Relaxed structures: amorphous Si58Al42 oxynitride with 55% N

A learned potential made each cell by melting and quenching, and DFT then relaxed it at 0 K.

A cell of the glass, with its volume free (Al17N31O25Si23), relaxed in r2SCAN+rVV10:
96
Lattice="10.3652 0 0 0 10.3652 0 0 0 10.3652" pbc="T T T"
Si 9.46 4.354 0.137
O 6.838 2.157 0.342
O 5.695 4.431 0.423
N 0.711 4.707 0.598
N 2.836 6.302 0.667
Al 6.864 0.38 0.788
Si 1.845 7.83 0.926
N 8.516 10.069 0.962
Si 6.727 3.563 1.287
O 3.254 1.518 1.427
N 8.279 4.364 1.435
N 3.051 8.804 1.609
Si 1.839 5.247 1.717
Al 4.048 7.197 1.991
O 5.728 7.681 2.091
N 5.757 0.08 2.236
Al 3.839 10.356 2.198
O 1.202 6.802 2.316
O 9.028 6.813 2.468
O 0.042 8.995 2.468
Si 9.009 9.864 2.503
N 2.753 4.243 2.748
Si 8.655 5.28 2.812
N 6.247 3.172 2.917
Al 2.751 2.399 2.971
Si 10.327 7.526 3.12
Si 6.11 8.905 3.079
O 1.139 1.994 3.278
Al 5.71 1.49 3.525
N 7.743 9.084 3.562
N 9.204 0.72 3.651
O 9.943 4.777 3.682
N 3.637 6.566 3.741
N 3.884 1.162 3.859
O 7.375 5.5 3.898
Si 6.23 4.231 4.271
Si 3.229 4.964 4.255
Si 0.212 1.382 4.41
N 5.046 8.956 4.425
O 0.167 7.653 4.678
Si 8.06 10.33 4.67
O 6.952 1.225 4.941
Si 4.032 7.681 4.925
N 4.712 4.362 5.043
Si 0.205 4.234 5.148
O 1.004 0.213 5.242
Al 3.852 10.24 5.158
N 1.894 4.602 5.326
N 9.893 2.635 5.38
O 2.774 8.742 5.364
Al 1.021 8.885 5.584
N 7.134 3.989 5.78
Al 8.084 5.671 5.849
Al 8.116 2.486 5.905
N 8.732 9.922 6.15
N 9.756 5.169 6.324
O 4.429 6.958 6.309
O 3.007 2.499 6.831
Al 5.582 4.132 6.782
O 4.296 0.208 6.87
N 7.887 7.118 6.942
Al 2.414 4.112 7.023
O 0.21 8.264 7.12
Si 8.823 8.471 7.104
Si 9.048 0.44 7.632
O 7.902 1.674 7.594
Si 4.021 1.656 7.706
O 0.049 1.236 7.927
Si 10.218 5.149 7.934
Si 4.621 6.531 7.867
N 5.344 2.731 8.063
N 5.949 5.438 8.122
N 3.464 5.237 8.196
O 2.402 8.661 8.19
N 0.982 3.848 8.263
O 1.049 6.291 8.403
Al 3.858 9.549 8.446
N 8.861 9.424 8.529
Si 1.051 7.941 8.563
Al 7.535 6.276 8.668
N 4.903 8.035 8.7
Al 6.607 1.66 8.899
Si 0.339 2.412 9.004
N 3.552 0.874 9.134
N 8.998 5.258 9.099
Al 4.801 4.25 9.285
Si 6.323 8.637 9.355
N 6.237 10.303 9.466
Al 2.094 5.022 9.555
O 9.371 2.825 9.839
N 7.494 7.624 9.915
O 3.254 3.473 10.007
O 1.266 1.786 10.159
N 0.556 8.195 10.183
Al 9.033 8.726 10.207
Si 2.859 1.891 10.253

A cell of the glass, with its volume free (Al17N33O26Si25), relaxed in r2SCAN+rVV10:
101
Lattice="10.3845 0 0 0 10.3845 0 0 0 10.3845" pbc="T T T"
Si 10.247 1.353 0.092
O 6.147 2.75 0.189
O 3.773 6.484 0.246
Si 5.406 6.78 0.222
N 6.674 10.255 0.187
N 1.531 1.211 0.342
N 0.866 7.806 0.328
Si 0.289 4.081 0.535
N 6.343 5.388 0.537
N 9.763 10.154 0.647
O 9.515 5.412 0.683
Al 2.67 8.087 0.687
N 9.843 2.728 1.121
O 1.533 4.999 1.192
Al 0.398 6.478 1.406
Al 3.293 5.374 1.634
O 5.632 7.613 1.602
N 3.019 9.771 1.576
O 3.938 3.67 1.708
Si 6.76 0.148 1.948
Al 5.6 2.812 1.941
Si 1.667 0.61 1.958
N 5.353 1.045 2.131
Al 6.63 5.309 2.397
O 2.877 6.998 2.421
Si 9.444 10.072 2.383
N 8.179 0.822 2.452
N 2.795 1.591 2.694
Al 8.659 2.555 2.668
Si 3.962 0.328 2.762
N 7.002 3.597 2.829
O 9.209 8.598 2.973
O 6.659 9.3 2.987
N 0.465 0.35 3.145
Si 3.113 3.136 3.094
O 0.258 6.478 3.121
Si 6.174 7.811 3.128
N 4.863 5.511 3.253
O 7.43 6.711 3.312
O 2.094 4.269 3.541
Si 3.799 6.75 3.811
Al 9.206 7.163 3.998
O 4.352 2.888 4.184
N 9.609 2.555 4.268
Al 1.047 5.422 4.332
N 4.943 7.898 4.325
N 3.972 10.357 4.427
Si 0.36 1.331 4.641
Al 5.486 4.277 4.615
O 2.544 6.495 4.884
O 1.863 1.85 5.056
N 9.645 5.417 5.072
Al 3.557 1.557 5.206
Al 8.751 3.753 5.307
Si 4.982 9.339 5.282
O 7.064 4.457 5.443
O 6.436 10.026 5.584
O 4.523 4.662 6.008
N 9.579 7.891 6.018
N 0.01 0.387 6.201
Si 9.921 6.169 6.569
O 4.492 1.673 6.726
Al 2.412 6.883 6.666
N 6.413 7.102 6.683
N 1.842 8.619 6.796
Si 0.208 9.135 6.763
O 8.607 3.154 6.943
O 0.834 2.927 7.033
Al 6.939 5.364 6.98
N 1.114 5.644 7.01
Al 7.983 7.857 7.115
N 4.545 9.224 7.104
Al 6.196 0.231 7.195
Si 0.607 1.388 7.503
Si 4.29 4.851 7.584
N 3.842 6.519 7.719
Si 5.165 7.597 7.697
N 8.654 6.072 7.75
Si 2.884 9.523 7.764
N 2.251 0.815 7.921
Si 1.403 4.177 7.905
O 7.41 9.332 8.026
Si 3.565 1.997 8.068
N 3.089 3.697 8.13
N 6.893 1.53 8.327
Si 8.371 2.373 8.293
N 5.828 4.583 8.292
O 10.191 9.092 8.41
N 9.808 1.554 8.806
N 0.441 4.308 9.264
Al 9.227 5.208 9.258
N 5.805 7.81 9.342
N 4.368 1.242 9.387
O 8.084 3.762 9.366
O 2.988 9.096 9.392
Si 7.123 8.902 9.619
Si 6.009 1.26 9.752
Si 6.502 4.184 9.756
Si 10.032 8.779 10.04
O 8.479 8.081 10.076
Al 3.017 0.327 10.209

A cell of the glass, with its volume free (Al17N31O25Si23), relaxed in r2SCAN+rVV10:
96
Lattice="10.1787 0 0 0 10.1787 0 0 0 10.1787" pbc="T T T"
N 4.015 2.693 0.016
N 3.937 9.849 0.018
Si 3.249 1.16 0.139
O 5.453 7.59 0.232
N 7.448 2.346 0.649
O 0.066 3.456 0.581
N 0.546 6.746 0.632
Al 1.622 2.727 1.052
O 2.891 7.735 1.07
Si 8.994 2.542 1.209
N 5.107 5.075 1.331
O 8.093 5.329 1.295
Si 4.171 3.53 1.489
Al 4.412 8.715 1.481
Si 0.739 10.157 1.515
Al 7.309 0.507 1.69
N 9.493 0.923 1.739
N 2.172 1.081 1.795
N 2.54 4.096 1.815
Si 1.534 7.304 1.946
O 6.954 8.921 2.074
N 0.896 8.799 2.533
O 8.996 3.191 2.707
N 4.52 2.343 2.758
O 4.831 7.481 2.825
Al 7.997 4.678 2.932
Si 5.286 5.846 2.907
N 4.18 9.762 3.052
Si 3.337 1.055 3.187
N 1.805 6.411 3.34
N 7.158 1.25 3.396
Si 2.502 4.836 3.357
Si 7.246 7.978 3.404
N 6.864 6.247 3.525
Al 8.961 1.506 3.623
O 8.824 7.922 3.64
Si 5.922 2.339 3.818
O 6.569 3.886 3.787
N 4.139 5.149 3.915
Si 0.001 8.69 3.978
Si 4.732 8.616 4.152
O 9.929 0.092 4.326
O 1.769 3.941 4.455
O 8.826 4.778 4.556
N 2.639 1.159 4.749
N 6.38 8.664 4.756
O 9.868 2.262 5.048
Al 2.106 7.08 5.099
Al 7.205 5.259 5.244
N 3.858 7.832 5.387
N 0.669 8.056 5.398
Al 0.934 0.952 5.47
N 5.315 2.162 5.479
Al 4.234 5.913 5.545
Si 9.283 3.648 5.678
Si 3.733 1.585 6.056
O 7.724 3.19 6.151
Al 1.879 4.07 6.195
Si 7.048 9.085 6.286
O 5.702 5.572 6.385
N 2.656 5.752 6.425
O 8.594 8.744 6.52
O 7.11 0.489 6.552
Si 6.61 2.026 6.591
N 8.021 6.117 6.717
N 0.149 4.299 6.762
Si 0.015 8.753 6.79
O 4.106 0.208 6.9
N 2.944 2.782 6.963
N 0.694 0.078 7.084
Al 4.075 8.673 7.109
Al 9.611 5.79 7.458
Si 6.617 6.47 7.472
N 6.116 8.184 7.608
Si 2.851 6.089 8.132
O 0.101 7.562 8.064
O 6.453 2.227 8.211
N 2.92 7.787 8.23
Al 0.443 0.787 8.729
Al 2.82 3.179 8.723
O 4.389 5.672 8.747
O 8.97 1.351 8.83
N 1.988 4.868 8.938
O 9.268 5.296 9.154
O 6.71 5.799 9.17
Si 7.446 1.575 9.339
N 1.791 1.785 9.516
Al 6.694 8.59 9.484
Al 2.596 8.697 9.721
Si 10.016 7.935 9.777
N 8.317 7.745 9.862
O 6.904 0.083 9.962
N 0.745 9.427 10.02
Al 0.64 5.057 10.086
Si 5.233 5.977 10.076
Si 8.162 6.063 10.087

A cell of the glass, with its volume free (Al17N33O26Si25), relaxed in r2SCAN+rVV10:
101
Lattice="10.706 0 0 0 10.706 0 0 0 10.706" pbc="T T T"
O 7.915 4.884 0.137
N 6.069 0.041 0.217
N 1.094 8.889 0.417
Al 8.364 8.35 0.467
N 6.567 7.998 0.602
Al 10.43 9.958 0.865
N 1.195 6.022 0.956
Al 2.841 9.173 1.044
O 0.285 0.863 1.139
Si 0.533 4.455 1.104
N 5.5 5.411 1.296
O 9.798 4.574 1.848
Si 8.242 4.897 1.791
Si 6.311 6.866 1.846
Al 5.474 0.529 1.873
O 9.258 8.854 1.955
N 1.266 3.254 2.235
Al 5.562 3.853 2.227
N 4.212 10.03 2.241
N 7.981 6.506 2.311
O 7.087 0.927 2.4
Si 0.345 1.766 2.443
Si 1.534 6.847 2.434
N 2.764 7.996 2.522
O 4.606 2.364 2.618
N 7.321 3.645 2.561
O 9.541 2.174 2.842
Si 7.945 2.118 3.048
O 5.524 7.592 3.087
Si 9.128 7.657 3.166
Si 4.185 8.631 3.192
O 2.3 5.62 3.303
N 0.085 7.154 3.404
Si 1.799 4.101 3.625
O 0.827 0.774 3.661
Si 3.99 2.108 4.214
N 8.182 8.056 4.538
O 3.143 0.656 4.594
O 7.887 1.802 4.629
N 2.981 3.394 4.633
N 0.567 4.551 4.725
N 4.517 8.831 4.942
Si 1.598 0.221 4.961
Al 0.715 6.407 4.982
N 5.238 1.522 5.103
Al 6.497 8.563 5.111
Si 9.801 4.062 5.187
N 8.487 4.992 5.583
Si 6.779 1.442 5.715
N 1.766 9.359 5.726
Al 4.591 10.579 5.655
Al 8.399 6.779 5.857
Al 3.104 8.031 5.935
O 10.292 7.12 6.141
N 6.63 10.365 6.14
N 9.719 2.796 6.205
Al 2.585 4.282 6.249
N 2.199 6.204 6.176
N 1.062 0.928 6.418
O 6.53 7.315 6.468
N 6.932 2.595 6.962
Al 8.292 3.727 6.958
Si 0.17 2.138 7.178
Si 1.079 10.09 7.174
O 3.887 4.029 7.366
O 4.54 10.072 7.536
O 1.267 3.467 7.555
Si 10.087 7.832 7.597
N 10.23 9.498 7.643
N 3.29 7.827 7.788
Si 6.254 10.178 7.8
Si 2.155 6.619 7.873
N 8.591 7.092 7.895
Si 6.894 7.388 8.069
O 4.737 1.658 8.172
Si 6.316 2.155 8.445
O 0.641 7.177 8.537
O 2.08 10.122 8.459
N 10.191 1.585 8.599
O 8.812 4.213 8.59
Si 3.453 9.271 8.637
Al 9.335 0.007 8.68
N 7.229 0.646 8.688
Si 4.198 3.126 8.662
N 6.397 8.816 8.796
O 2.25 5.411 8.943
O 6.638 6.088 9.032
Si 1.608 3.915 9.17
Al 8.557 5.808 9.383
N 5.702 3.414 9.492
O 2.889 3.027 9.631
Al 9.507 2.871 9.697
N 0.303 3.845 10.232
N 3.968 9.088 10.223
Al 6.166 4.942 10.332
O 9.415 7.087 10.392
Si 5.657 9.144 10.438
N 8.88 10.05 10.4
Si 7.599 0.552 10.457
Al 0.522 7.298 10.512
O 8.256 2.036 10.65
